Relaxed structures from a DFT study of these cases:
- tricarbonyl(trimethylenemethane)ruthenium adsorbed on a full inhibitor layer of 3-hexyne (bound by hexyne → C6H9* + ½ H2; 2.8 per nm²) on bare TiN(100)
- the reaction Ru(tmm)(CO)3 → Ru(tmm)(CO)2* + CO* (Ru(tmm)(CO)3 = tricarbonyl(trimethylenemethane)ruthenium) at a full inhibitor layer of 3-hexyne (bound by hexyne → C6H9* + ½ H2; 2.8 per nm²) on bare TiN(100)
- tricarbonyl(trimethylenemethane)ruthenium adsorbed on a full inhibitor layer of 3-hexyne (bound by hexyne → C6H9* + ½ H2; 2.8 per nm²), less one molecule per cell, on bare TiN(100)

They can include metastable forms and reference structures, such as a clean host or a free molecule. Learned potentials proposed many of the starting structures, and made any amorphous part.

A slab (C31H42N80O3RuTi80), relaxed in r2SCAN+rVV10 with the first 80 atoms held:
237
Lattice="13.3585 0 0 0 13.3585 0 0 0 27.5" pbc="T T F"
N 0 0 6
N 6.679 0 6
Ti 4.676 0.668 6
Ti 11.355 0.668 6
N 2.672 1.336 6
N 9.351 1.336 6
Ti 0.668 2.004 6
Ti 7.347 2.004 6
N 5.343 2.672 6
N 12.023 2.672 6
Ti 3.34 3.34 6
Ti 10.019 3.34 6
N 1.336 4.008 6
N 8.015 4.008 6
Ti 6.011 4.676 6
Ti 12.691 4.676 6
N 4.008 5.343 6
N 10.687 5.343 6
Ti 2.004 6.011 6
Ti 8.683 6.011 6
N 0 6.679 6
N 6.679 6.679 6
Ti 4.676 7.347 6
Ti 11.355 7.347 6
N 2.672 8.015 6
N 9.351 8.015 6
Ti 0.668 8.683 6
Ti 7.347 8.683 6
N 5.343 9.351 6
N 12.023 9.351 6
Ti 3.34 10.019 6
Ti 10.019 10.019 6
N 1.336 10.687 6
N 8.015 10.687 6
Ti 6.011 11.355 6
Ti 12.691 11.355 6
N 4.008 12.023 6
N 10.687 12.023 6
Ti 2.004 12.691 6
Ti 8.683 12.691 6
Ti 0 0 8.112
Ti 6.679 0 8.112
N 4.676 0.668 8.112
N 11.355 0.668 8.112
Ti 2.672 1.336 8.112
Ti 9.351 1.336 8.112
N 0.668 2.004 8.112
N 7.347 2.004 8.112
Ti 5.343 2.672 8.112
Ti 12.023 2.672 8.112
N 3.34 3.34 8.112
N 10.019 3.34 8.112
Ti 1.336 4.008 8.112
Ti 8.015 4.008 8.112
N 6.011 4.676 8.112
N 12.691 4.676 8.112
Ti 4.008 5.343 8.112
Ti 10.687 5.343 8.112
N 2.004 6.011 8.112
N 8.683 6.011 8.112
Ti 0 6.679 8.112
Ti 6.679 6.679 8.112
N 4.676 7.347 8.112
N 11.355 7.347 8.112
Ti 2.672 8.015 8.112
Ti 9.351 8.015 8.112
N 0.668 8.683 8.112
N 7.347 8.683 8.112
Ti 5.343 9.351 8.112
Ti 12.023 9.351 8.112
N 3.34 10.019 8.112
N 10.019 10.019 8.112
Ti 1.336 10.687 8.112
Ti 8.015 10.687 8.112
N 6.011 11.355 8.112
N 12.691 11.355 8.112
Ti 4.008 12.023 8.112
Ti 10.687 12.023 8.112
N 2.004 12.691 8.112
N 8.683 12.691 8.112
N 6.673 0 10.246
Ti 4.681 0.661 10.237
Ti 11.357 0.696 10.246
Ti 0.649 1.993 10.238
Ti 7.36 1.985 10.231
N 5.344 2.67 10.242
Ti 3.336 3.336 10.233
Ti 10.043 3.335 10.246
N 1.333 4.009 10.247
N 8.017 4.005 10.247
Ti 5.985 4.696 10.219
Ti 12.668 4.659 10.219
N 4 5.344 10.247
Ti 2.03 6.024 10.245
Ti 8.687 6.013 10.248
N 0.006 6.679 10.235
Ti 11.354 7.342 10.232
N 9.342 8.015 10.245
Ti 0.666 8.699 10.219
Ti 7.313 8.677 10.237
N 12.013 9.356 10.24
Ti 3.363 10 10.233
Ti 9.996 10.021 10.235
N 1.346 10.687 10.233
Ti 6.045 11.35 10.241
Ti 12.702 11.363 10.212
N 4.016 12.015 10.239
N 10.679 12.031 10.239
Ti 1.978 12.699 10.217
Ti 8.657 12.698 10.231
N 13.355 0.005 10.255
N 2.669 1.338 10.268
N 9.357 1.333 10.257
N 12.025 2.671 10.256
N 10.684 5.346 10.252
N 6.681 6.673 10.26
Ti 4.682 7.346 10.254
N 2.672 8.018 10.256
N 5.342 9.35 10.256
N 8.017 10.678 10.252
Ti 5.336 2.663 12.235
Ti 1.334 4.016 12.236
Ti 8.026 4.012 12.243
Ti -0.001 6.702 12.233
Ti 9.35 8.011 12.245
Ti 4.031 12.013 12.228
Ti 10.681 12.027 12.23
N 2.048 12.639 12.221
N 0.664 2.02 12.333
N 7.346 2.035 12.309
N 6.015 4.642 12.281
N 12.714 4.701 12.277
Ti 10.715 5.346 12.344
N 11.352 7.364 12.348
Ti 2.668 8.023 12.309
N 7.353 8.65 12.307
N 0.645 8.694 12.317
Ti 12.01 9.369 12.271
N 3.358 10.028 12.319
N 10.02 10.022 12.34
Ti 1.338 10.691 12.281
N 6.01 11.373 12.334
N 12.677 11.367 12.296
N 8.686 12.666 12.311
Ti 6.683 0.02 12.413
N 4.667 0.662 12.371
N 11.365 0.663 12.377
Ti 2.662 1.341 12.369
Ti 9.345 1.326 12.359
Ti 12.027 2.673 12.441
N 3.328 3.322 12.381
N 10.002 3.337 12.356
Ti 3.985 5.337 12.402
N 1.986 6.018 12.383
N 8.69 6.01 12.367
Ti 6.65 6.641 12.366
N 4.669 7.361 12.355
Ti 7.995 10.674 12.358
Ti 0.004 13.34 12.385
Ti 5.339 9.34 12.463
C 1.247 13.22 14.232
O 2.125 0.712 14.445
C 6.808 0.309 14.626
C 4.07 5.329 14.629
H 13.285 6.197 14.608
O 2.286 8.626 14.581
O 12.071 9.833 14.601
C 12.091 3.055 14.651
H 8.528 5.091 14.666
H 8.736 8.211 14.659
C 5.573 9.438 14.706
H 10.028 12.192 14.739
H 11.336 0.024 14.83
C 8.024 0.633 14.828
C 9.352 0.89 14.819
H 7.153 3.958 14.778
C 11.555 4.207 14.828
C 5.257 5.731 14.837
C 6.577 6.04 14.832
H 12.088 7.516 14.813
C 1.961 9.745 14.758
C 6.743 9.947 14.794
C 8.051 10.259 14.815
H 4.798 2.167 14.859
C 11.243 5.514 14.869
H 10.043 9.4 14.913
C 12.947 10.547 14.932
H 9.686 1.917 14.983
C 7.556 4.918 15.131
C 12.359 6.509 15.119
H 6.862 7.052 15.125
H 8.32 11.276 15.093
H 4.828 13.017 15.08
H 2.624 3.898 15.182
H 10.251 5.83 15.186
C 9.021 9.147 15.167
C 10.333 13.15 15.181
H 2.077 5.556 15.282
C 5.619 0.262 15.533
H 12.665 1.176 15.515
C 2.934 4.906 15.495
Ru 1.183 11.303 15.455
C 12.725 2.24 15.745
H 0.442 2.459 15.714
H 4.413 7.973 15.722
C 5.091 1.673 15.795
C 4.818 8.967 15.926
H 3.947 9.607 16.068
H 7.734 4.788 16.204
H 12.631 6.547 16.18
H 8.988 8.913 16.238
H 5.854 2.289 16.273
H 10.392 12.977 16.262
H 4.201 1.657 16.428
H 3.139 13.122 16.451
H 5.874 13.143 16.486
C 2.908 12.101 16.717
H 0.885 0.42 16.885
H 3.746 11.428 16.85
C 3.24 4.916 16.99
C 12.166 2.519 17.135
H 6.493 8.272 17.122
C 0.629 12.752 17.105
H 11.1 2.284 17.175
H 4.083 4.26 17.213
C 5.644 8.954 17.207
H 3.504 5.923 17.318
H 12.279 3.575 17.392
H 6.039 9.949 17.43
C 1.693 11.852 17.415
C 1.314 10.483 17.549
H 13.001 12.57 17.514
H 2.379 4.578 17.571
H 2.086 9.731 17.666
H 12.675 1.927 17.898
H 0.342 10.242 17.96
H 5.038 8.63 18.058

A slab (C24H36N80Ti80), relaxed in r2SCAN+rVV10 with the first 80 atoms held:
220
Lattice="13.3585 0 0 0 13.3585 0 0 0 25" pbc="T T F"
N 0 0 6
N 6.679 0 6
Ti 4.676 0.668 6
Ti 11.355 0.668 6
N 2.672 1.336 6
N 9.351 1.336 6
Ti 0.668 2.004 6
Ti 7.347 2.004 6
N 5.343 2.672 6
N 12.023 2.672 6
Ti 3.34 3.34 6
Ti 10.019 3.34 6
N 1.336 4.008 6
N 8.015 4.008 6
Ti 6.011 4.676 6
Ti 12.691 4.676 6
N 4.008 5.343 6
N 10.687 5.343 6
Ti 2.004 6.011 6
Ti 8.683 6.011 6
N 0 6.679 6
N 6.679 6.679 6
Ti 4.676 7.347 6
Ti 11.355 7.347 6
N 2.672 8.015 6
N 9.351 8.015 6
Ti 0.668 8.683 6
Ti 7.347 8.683 6
N 5.343 9.351 6
N 12.023 9.351 6
Ti 3.34 10.019 6
Ti 10.019 10.019 6
N 1.336 10.687 6
N 8.015 10.687 6
Ti 6.011 11.355 6
Ti 12.691 11.355 6
N 4.008 12.023 6
N 10.687 12.023 6
Ti 2.004 12.691 6
Ti 8.683 12.691 6
Ti 0 0 8.112
Ti 6.679 0 8.112
N 4.676 0.668 8.112
N 11.355 0.668 8.112
Ti 2.672 1.336 8.112
Ti 9.351 1.336 8.112
N 0.668 2.004 8.112
N 7.347 2.004 8.112
Ti 5.343 2.672 8.112
Ti 12.023 2.672 8.112
N 3.34 3.34 8.112
N 10.019 3.34 8.112
Ti 1.336 4.008 8.112
Ti 8.015 4.008 8.112
N 6.011 4.676 8.112
N 12.691 4.676 8.112
Ti 4.008 5.343 8.112
Ti 10.687 5.343 8.112
N 2.004 6.011 8.112
N 8.683 6.011 8.112
Ti 0 6.679 8.112
Ti 6.679 6.679 8.112
N 4.676 7.347 8.112
N 11.355 7.347 8.112
Ti 2.672 8.015 8.112
Ti 9.351 8.015 8.112
N 0.668 8.683 8.112
N 7.347 8.683 8.112
Ti 5.343 9.351 8.112
Ti 12.023 9.351 8.112
N 3.34 10.019 8.112
N 10.019 10.019 8.112
Ti 1.336 10.687 8.112
Ti 8.015 10.687 8.112
N 6.011 11.355 8.112
N 12.691 11.355 8.112
Ti 4.008 12.023 8.112
Ti 10.687 12.023 8.112
N 2.004 12.691 8.112
N 8.683 12.691 8.112
N 6.68 0.001 10.245
N 13.349 0.003 10.239
Ti 4.7 0.657 10.219
Ti 11.335 0.693 10.243
N 2.673 1.339 10.235
Ti 0.645 2.01 10.221
Ti 7.369 1.986 10.226
N 5.351 2.674 10.238
Ti 10.046 3.339 10.246
Ti 3.347 3.354 10.217
N 1.333 4.01 10.236
N 8.018 4.008 10.247
Ti 5.992 4.703 10.221
Ti 12.665 4.668 10.216
N 4.005 5.347 10.243
Ti 2.03 6.007 10.232
Ti 8.688 6.014 10.249
N 0.006 6.678 10.238
Ti 4.693 7.342 10.239
Ti 11.347 7.328 10.228
N 2.675 8.016 10.245
N 9.341 8.014 10.25
Ti 0.664 8.693 10.215
Ti 7.317 8.678 10.242
N 12.012 9.349 10.239
N 5.343 9.354 10.247
Ti 3.366 10.01 10.228
Ti 9.995 10.02 10.238
N 1.343 10.687 10.237
Ti 6.038 11.357 10.236
Ti 12.688 11.358 10.219
N 4.014 12.021 10.24
N 10.679 12.028 10.248
Ti 2 12.688 10.215
Ti 8.662 12.695 10.238
N 9.353 1.336 10.258
N 12.025 2.67 10.254
N 10.681 5.342 10.257
N 6.685 6.677 10.259
N 8.015 10.68 10.259
Ti 2.671 1.335 12.215
Ti 5.344 2.67 12.224
Ti 1.339 4.014 12.223
Ti 8.021 4.023 12.233
Ti 0.001 6.692 12.226
Ti 2.673 8.016 12.237
Ti 9.349 8.003 12.247
Ti 12.024 9.356 12.226
Ti 1.335 10.689 12.227
Ti 4.005 12.028 12.23
Ti 10.686 12.024 12.241
Ti 0.004 13.353 12.227
N 4.66 0.674 12.348
N 0.69 1.996 12.339
N 7.341 2.036 12.306
N 6.021 4.649 12.308
N 12.719 4.698 12.284
N 4.662 7.369 12.337
N 7.35 8.658 12.327
N 6.004 11.385 12.315
N 8.689 12.67 12.333
Ti 6.674 0.014 12.393
N 11.364 0.661 12.375
Ti 9.332 1.332 12.374
Ti 12.043 2.667 12.386
N 3.334 3.323 12.357
N 10.004 3.333 12.363
Ti 3.996 5.328 12.38
Ti 10.714 5.313 12.392
N 1.993 6.018 12.374
N 8.687 6.004 12.382
Ti 6.634 6.663 12.388
N 11.359 7.355 12.362
N 0.666 8.688 12.387
Ti 5.336 9.368 12.395
N 3.323 10.028 12.366
N 10.027 10.013 12.37
Ti 7.998 10.677 12.369
N 12.689 11.355 12.387
N 2.003 12.692 12.389
C 6.661 0.255 14.642
C 5.406 9.595 14.634
C 12.415 2.861 14.657
C 4.01 5.276 14.65
C 7.833 0.698 14.836
C 9.141 1.076 14.817
C 11.737 3.908 14.826
H 2.11 4.316 14.843
C 11.075 5.111 14.79
C 5.13 5.831 14.826
C 6.389 6.363 14.797
H 12.829 6.393 14.849
H 8.786 8.387 14.827
C 6.592 10.006 14.833
C 7.9 10.366 14.832
H 4.373 1.773 14.889
H 7.571 4.54 14.926
H 9.995 12.449 14.924
H 11.179 0.402 15.004
H 9.362 2.13 15.004
H 6.447 7.437 14.99
H 9.955 9.708 15.032
H 8.105 11.419 15.029
H 4.797 12.643 15.017
H 0.967 2.136 15.116
H 10.043 5.055 15.132
H 11.3 7.255 15.065
H 13.1 0.912 15.207
H 8.472 6.043 15.179
H 3.876 8.273 15.234
C 10.186 0.096 15.32
C 11.83 6.331 15.301
C 8.95 9.371 15.291
H 3.441 9.961 15.312
C 7.525 5.544 15.373
H 1.819 6.746 15.431
C 5.47 -0.001 15.508
C 13.294 1.964 15.452
C 2.846 4.841 15.47
C 4.259 9.26 15.525
C 4.706 1.289 15.813
H 3.175 4.105 16.213
C 2.155 6.01 16.167
H 5.34 1.999 16.347
H 10.187 0.007 16.412
H 3.821 1.085 16.422
H 11.988 6.295 16.385
H 8.918 9.202 16.374
H 5.779 12.883 16.446
H 7.435 5.396 16.455
H 1.283 5.671 16.729
H 2.843 6.51 16.85
C 13.191 2.171 16.959
C 4.59 9.265 17.013
H 0.061 3.208 17.214
H 5.36 8.522 17.233
H 12.179 1.957 17.307
H 4.972 10.242 17.318
H 0.527 1.522 17.496
H 3.709 9.036 17.617

A slab (C31H42N80O3RuTi80), relaxed in r2SCAN+rVV10 with the first 80 atoms held:
237
Lattice="13.3585 0 0 0 13.3585 0 0 0 27.5" pbc="T T F"
N 0 0 6
N 6.679 0 6
Ti 4.676 0.668 6
Ti 11.355 0.668 6
N 2.672 1.336 6
N 9.351 1.336 6
Ti 0.668 2.004 6
Ti 7.347 2.004 6
N 5.343 2.672 6
N 12.023 2.672 6
Ti 3.34 3.34 6
Ti 10.019 3.34 6
N 1.336 4.008 6
N 8.015 4.008 6
Ti 6.011 4.676 6
Ti 12.691 4.676 6
N 4.008 5.343 6
N 10.687 5.343 6
Ti 2.004 6.011 6
Ti 8.683 6.011 6
N 0 6.679 6
N 6.679 6.679 6
Ti 4.676 7.347 6
Ti 11.355 7.347 6
N 2.672 8.015 6
N 9.351 8.015 6
Ti 0.668 8.683 6
Ti 7.347 8.683 6
N 5.343 9.351 6
N 12.023 9.351 6
Ti 3.34 10.019 6
Ti 10.019 10.019 6
N 1.336 10.687 6
N 8.015 10.687 6
Ti 6.011 11.355 6
Ti 12.691 11.355 6
N 4.008 12.023 6
N 10.687 12.023 6
Ti 2.004 12.691 6
Ti 8.683 12.691 6
Ti 0 0 8.112
Ti 6.679 0 8.112
N 4.676 0.668 8.112
N 11.355 0.668 8.112
Ti 2.672 1.336 8.112
Ti 9.351 1.336 8.112
N 0.668 2.004 8.112
N 7.347 2.004 8.112
Ti 5.343 2.672 8.112
Ti 12.023 2.672 8.112
N 3.34 3.34 8.112
N 10.019 3.34 8.112
Ti 1.336 4.008 8.112
Ti 8.015 4.008 8.112
N 6.011 4.676 8.112
N 12.691 4.676 8.112
Ti 4.008 5.343 8.112
Ti 10.687 5.343 8.112
N 2.004 6.011 8.112
N 8.683 6.011 8.112
Ti 0 6.679 8.112
Ti 6.679 6.679 8.112
N 4.676 7.347 8.112
N 11.355 7.347 8.112
Ti 2.672 8.015 8.112
Ti 9.351 8.015 8.112
N 0.668 8.683 8.112
N 7.347 8.683 8.112
Ti 5.343 9.351 8.112
Ti 12.023 9.351 8.112
N 3.34 10.019 8.112
N 10.019 10.019 8.112
Ti 1.336 10.687 8.112
Ti 8.015 10.687 8.112
N 6.011 11.355 8.112
N 12.691 11.355 8.112
Ti 4.008 12.023 8.112
Ti 10.687 12.023 8.112
N 2.004 12.691 8.112
N 8.683 12.691 8.112
N 13.352 0.002 10.248
Ti 4.698 0.639 10.231
N 2.674 1.331 10.238
Ti 0.646 2.008 10.217
Ti 7.365 1.975 10.227
N 5.35 2.669 10.238
Ti 10.05 3.343 10.239
Ti 3.349 3.359 10.218
N 1.334 4.01 10.234
N 8.015 4.005 10.238
Ti 5.989 4.707 10.216
Ti 12.663 4.671 10.201
N 4.004 5.352 10.244
Ti 2.033 6.009 10.23
Ti 8.687 6.012 10.238
N 0.007 6.687 10.23
Ti 11.343 7.332 10.23
Ti 0.677 8.729 10.204
Ti 7.322 8.68 10.242
Ti 3.358 10.025 10.241
Ti 12.684 11.358 10.234
N 10.68 12.028 10.224
Ti 2.005 12.653 10.212
Ti 11.32 0.665 10.266
N 9.352 1.335 10.267
N 12.025 2.663 10.253
N 10.681 5.344 10.25
N 6.683 6.68 10.256
Ti 4.686 7.351 10.251
N 2.675 8.022 10.258
N 9.346 8.022 10.251
N 5.342 9.355 10.261
N 12.015 9.351 10.255
Ti 10.013 10.048 10.265
N 1.339 10.688 10.259
N 8.015 10.681 10.264
Ti 6.023 11.359 10.257
N 4.013 12.02 10.252
Ti 8.674 12.686 10.271
N 6.681 13.354 10.256
Ti 0.005 0.001 12.239
Ti 2.669 1.343 12.213
Ti 5.342 2.667 12.223
Ti 1.337 4.012 12.223
Ti 8.017 4.025 12.217
Ti 13.355 6.677 12.204
N 0.694 1.996 12.32
N 7.335 2.041 12.298
N 10.003 3.336 12.324
N 6.02 4.647 12.293
N 12.715 4.707 12.258
Ti 2.654 8.036 12.286
Ti 9.359 8.003 12.254
N 7.35 8.65 12.312
N 0.655 8.673 12.271
Ti 12.051 9.352 12.279
N 3.345 10.01 12.308
N 10.021 9.988 12.341
N 6.006 11.377 12.337
N 12.704 11.36 12.316
Ti 4.007 12.027 12.328
Ti 10.692 12.025 12.338
N 1.986 12.705 12.325
N 4.664 0.68 12.371
N 11.368 0.692 12.395
Ti 9.333 1.343 12.376
Ti 12.052 2.678 12.369
N 3.331 3.326 12.356
Ti 3.99 5.335 12.387
Ti 10.706 5.323 12.414
N 1.989 6.014 12.353
N 8.688 6.001 12.374
Ti 6.64 6.657 12.384
N 11.362 7.342 12.372
N 4.662 7.37 12.351
Ti 7.998 10.67 12.373
N 8.671 12.685 12.357
Ti 5.341 9.343 12.469
Ti 1.3 10.696 12.473
Ti 6.689 13.355 12.476
H 1.342 7.337 14.355
H 12.4 8.29 14.479
C 10.769 11.785 14.475
O 3.68 11.856 14.488
C 4.044 5.276 14.635
C 6.815 0.26 14.675
H 8.997 2.658 14.729
C 12.679 2.97 14.659
C 11.776 3.821 14.744
C 10.878 4.881 14.69
H 10.01 9.264 14.702
C 5.58 9.484 14.693
C 7.917 0.898 14.827
H 7.505 4.415 14.821
H 9.853 4.53 14.811
C 5.17 5.825 14.795
C 6.446 6.311 14.773
H 8.596 8.18 14.785
C 6.758 9.973 14.784
C 8.07 10.267 14.809
C 2.729 11.205 14.799
C 9.069 1.583 14.903
H 1.251 2.187 14.969
H 2.091 4.456 14.967
H 6.557 7.364 15.03
H 13.329 1.024 15.134
H 8.51 5.847 15.145
C 9.021 9.129 15.139
H 8.354 11.283 15.072
H 3.84 2.643 15.235
C 1.624 7.99 15.18
Ru 1.206 10.275 15.167
H 11.119 0.909 15.274
C 7.533 5.402 15.308
C 12.731 8.923 15.302
H 4.823 0.509 15.377
C 0.235 2.059 15.365
H 10.649 6.935 15.372
C 3.027 4.633 15.515
C 11.217 6.038 15.621
H 12.274 6.294 15.552
O 10.765 11.529 15.582
H 2.526 7.677 15.69
H 4.504 7.999 15.735
C 5.773 0.117 15.752
C 10.205 1.163 15.812
C 4.801 9.038 15.902
H 11.924 9.325 15.903
C 0.374 11.767 15.87
H 5.587 12.408 15.904
C 0.543 8.466 16.004
H 3.864 9.594 15.961
C 3.578 3.315 16.058
H 9.16 9.016 16.22
H 2.763 5.3 16.343
H 9.918 0.312 16.426
H 7.424 5.208 16.381
H 10.446 1.994 16.476
O 13.238 12.607 16.496
H 4.485 3.497 16.635
H 2.855 2.81 16.699
H 11.01 5.791 16.668
H 6.336 1.852 16.927
C 0.228 2.267 16.877
C 6.144 0.786 17.07
H 0.48 3.302 17.119
H 6.472 8.549 17.203
C 0.914 9.161 17.175
C 5.562 9.155 17.217
H 12.601 2.05 17.288
H 0.945 1.602 17.36
H 5.856 10.19 17.407
H 7.051 0.342 17.487
H 1.858 8.93 17.653
H 5.343 0.677 17.804
H 0.154 9.629 17.788
H 4.945 8.819 18.053

A slab (C31H42N80O3RuTi80), relaxed in r2SCAN+rVV10 with the first 80 atoms held:
237
Lattice="13.3585 0 0 0 13.3585 0 0 0 27.5" pbc="T T F"
N 0 0 6
N 6.679 0 6
Ti 4.676 0.668 6
Ti 11.355 0.668 6
N 2.672 1.336 6
N 9.351 1.336 6
Ti 0.668 2.004 6
Ti 7.347 2.004 6
N 5.343 2.672 6
N 12.023 2.672 6
Ti 3.34 3.34 6
Ti 10.019 3.34 6
N 1.336 4.008 6
N 8.015 4.008 6
Ti 6.011 4.676 6
Ti 12.691 4.676 6
N 4.008 5.343 6
N 10.687 5.343 6
Ti 2.004 6.011 6
Ti 8.683 6.011 6
N 0 6.679 6
N 6.679 6.679 6
Ti 4.676 7.347 6
Ti 11.355 7.347 6
N 2.672 8.015 6
N 9.351 8.015 6
Ti 0.668 8.683 6
Ti 7.347 8.683 6
N 5.343 9.351 6
N 12.023 9.351 6
Ti 3.34 10.019 6
Ti 10.019 10.019 6
N 1.336 10.687 6
N 8.015 10.687 6
Ti 6.011 11.355 6
Ti 12.691 11.355 6
N 4.008 12.023 6
N 10.687 12.023 6
Ti 2.004 12.691 6
Ti 8.683 12.691 6
Ti 0 0 8.112
Ti 6.679 0 8.112
N 4.676 0.668 8.112
N 11.355 0.668 8.112
Ti 2.672 1.336 8.112
Ti 9.351 1.336 8.112
N 0.668 2.004 8.112
N 7.347 2.004 8.112
Ti 5.343 2.672 8.112
Ti 12.023 2.672 8.112
N 3.34 3.34 8.112
N 10.019 3.34 8.112
Ti 1.336 4.008 8.112
Ti 8.015 4.008 8.112
N 6.011 4.676 8.112
N 12.691 4.676 8.112
Ti 4.008 5.343 8.112
Ti 10.687 5.343 8.112
N 2.004 6.011 8.112
N 8.683 6.011 8.112
Ti 0 6.679 8.112
Ti 6.679 6.679 8.112
N 4.676 7.347 8.112
N 11.355 7.347 8.112
Ti 2.672 8.015 8.112
Ti 9.351 8.015 8.112
N 0.668 8.683 8.112
N 7.347 8.683 8.112
Ti 5.343 9.351 8.112
Ti 12.023 9.351 8.112
N 3.34 10.019 8.112
N 10.019 10.019 8.112
Ti 1.336 10.687 8.112
Ti 8.015 10.687 8.112
N 6.011 11.355 8.112
N 12.691 11.355 8.112
Ti 4.008 12.023 8.112
Ti 10.687 12.023 8.112
N 2.004 12.691 8.112
N 8.683 12.691 8.112
Ti 4.697 0.655 10.215
N 2.672 1.338 10.236
Ti 0.643 2.01 10.219
Ti 7.365 1.981 10.221
N 5.351 2.673 10.236
Ti 10.049 3.342 10.245
Ti 3.348 3.353 10.22
N 1.333 4.009 10.236
N 8.016 4.005 10.243
Ti 5.989 4.706 10.224
Ti 12.665 4.676 10.21
N 4.005 5.347 10.244
Ti 2.032 6.005 10.229
Ti 8.686 6.008 10.241
N 0.007 6.68 10.237
Ti 4.693 7.343 10.238
Ti 11.343 7.324 10.227
N 2.676 8.017 10.243
Ti 0.666 8.695 10.212
Ti 7.316 8.676 10.243
N 12.013 9.349 10.245
N 5.346 9.355 10.25
Ti 3.376 10.009 10.225
N 1.34 10.687 10.239
Ti 6.037 11.36 10.233
Ti 12.659 11.37 10.248
N 4.014 12.02 10.24
N 10.676 12.03 10.222
Ti 2.001 12.685 10.214
N 6.686 13.357 10.247
N 13.349 0.003 10.251
Ti 11.325 0.664 10.273
N 9.353 1.336 10.275
N 12.023 2.664 10.253
N 10.68 5.34 10.254
N 6.685 6.677 10.257
N 9.342 8.018 10.25
Ti 10.006 10.048 10.257
N 8.017 10.681 10.265
Ti 8.687 12.688 10.267
Ti 0.017 0.004 12.242
Ti 2.672 1.337 12.218
Ti 5.343 2.666 12.223
Ti 1.337 4.013 12.224
Ti 8.017 4.028 12.226
Ti 0.004 6.69 12.222
Ti 2.676 8.017 12.234
Ti 9.349 7.999 12.247
Ti 12.03 9.34 12.23
Ti 1.335 10.687 12.234
Ti 4.002 12.03 12.234
N 4.661 0.672 12.341
N 0.691 1.999 12.331
N 7.336 2.037 12.289
N 6.017 4.647 12.313
N 12.72 4.7 12.278
N 4.663 7.374 12.331
N 7.349 8.655 12.326
N 10.012 9.976 12.338
N 12.734 11.338 12.349
N 6.004 11.383 12.306
N 11.366 0.697 12.386
Ti 9.319 1.339 12.381
Ti 12.039 2.664 12.378
N 3.333 3.325 12.364
N 10 3.336 12.35
Ti 3.99 5.322 12.389
Ti 10.714 5.313 12.405
N 1.992 6.019 12.364
N 8.685 6.001 12.379
Ti 6.632 6.665 12.386
N 11.362 7.349 12.371
N 0.67 8.682 12.368
Ti 5.336 9.371 12.422
N 3.328 10.026 12.373
Ti 7.998 10.672 12.365
Ti 10.704 12.015 12.368
N 2.006 12.694 12.371
N 8.666 12.683 12.359
Ti 6.679 13.353 12.421
C 11.143 11.76 14.378
C 6.614 0.257 14.622
C 3.972 5.377 14.646
C 5.494 9.628 14.635
C 12.482 2.839 14.67
C 11.033 5.027 14.739
C 7.704 0.88 14.85
H 8.941 2.56 14.803
C 11.747 3.841 14.799
C 5.113 5.891 14.818
C 6.387 6.383 14.793
H 8.662 8.281 14.847
C 6.687 10.047 14.822
C 8.004 10.34 14.845
C 8.912 1.475 14.929
H 0.988 1.911 14.942
H 4.433 1.971 14.859
H 7.503 4.525 14.936
H 12.746 6.347 14.939
H 9.992 9.465 14.869
H 1.891 5.401 15.026
H 6.474 7.456 14.973
H 8.298 11.375 15.026
H 4.655 12.82 14.981
H 9.999 4.913 15.066
H 11.187 7.155 15.133
H 13.058 8.708 15.069
H 12.996 0.852 15.212
H 8.461 5.994 15.19
C 8.987 9.254 15.24
H 10.953 0.852 15.323
C 11.733 6.235 15.349
H 1.489 9.038 15.32
C 13.346 1.879 15.392
H 2.688 3.898 15.426
C 7.495 5.531 15.378
H 3.955 8.36 15.358
O 11.593 11.503 15.42
C 5.385 0.114 15.473
C 2.802 4.99 15.48
H 3.662 10.069 15.597
C 0.483 9.084 15.72
C 4.443 9.299 15.651
O 2.182 12.727 15.656
C 9.989 0.902 15.824
C 4.735 1.461 15.783
C 1.272 12.112 16.017
H 9.717 13.26 16.158
H 5.434 2.118 16.304
H 9.052 9.139 16.328
H 3.84 1.338 16.397
H 11.85 6.153 16.435
H 5.649 12.968 16.408
H 7.39 5.39 16.46
H 10.113 1.528 16.712
Ru 13.303 11.01 16.752
C 0.084 2.143 16.891
C 2.9 5.437 16.937
H 2.989 6.524 16.996
H 11.497 8.817 17.008
H 0.438 3.16 17.069
H 5.773 8.423 17.11
C 0.294 9.011 17.133
C 4.987 9.18 17.072
H 0.78 1.447 17.363
H 12.469 2.034 17.371
H 3.78 5.002 17.414
H 5.419 10.128 17.399
H 2.016 5.137 17.502
H 2.296 9.774 17.527
C 12.324 9.167 17.616
H 4.213 8.889 17.786
C 1.274 9.764 17.883
C 12.83 12.191 18.15
H 12.153 9.216 18.683
H 1.156 9.839 18.957
O 12.601 12.843 19.068
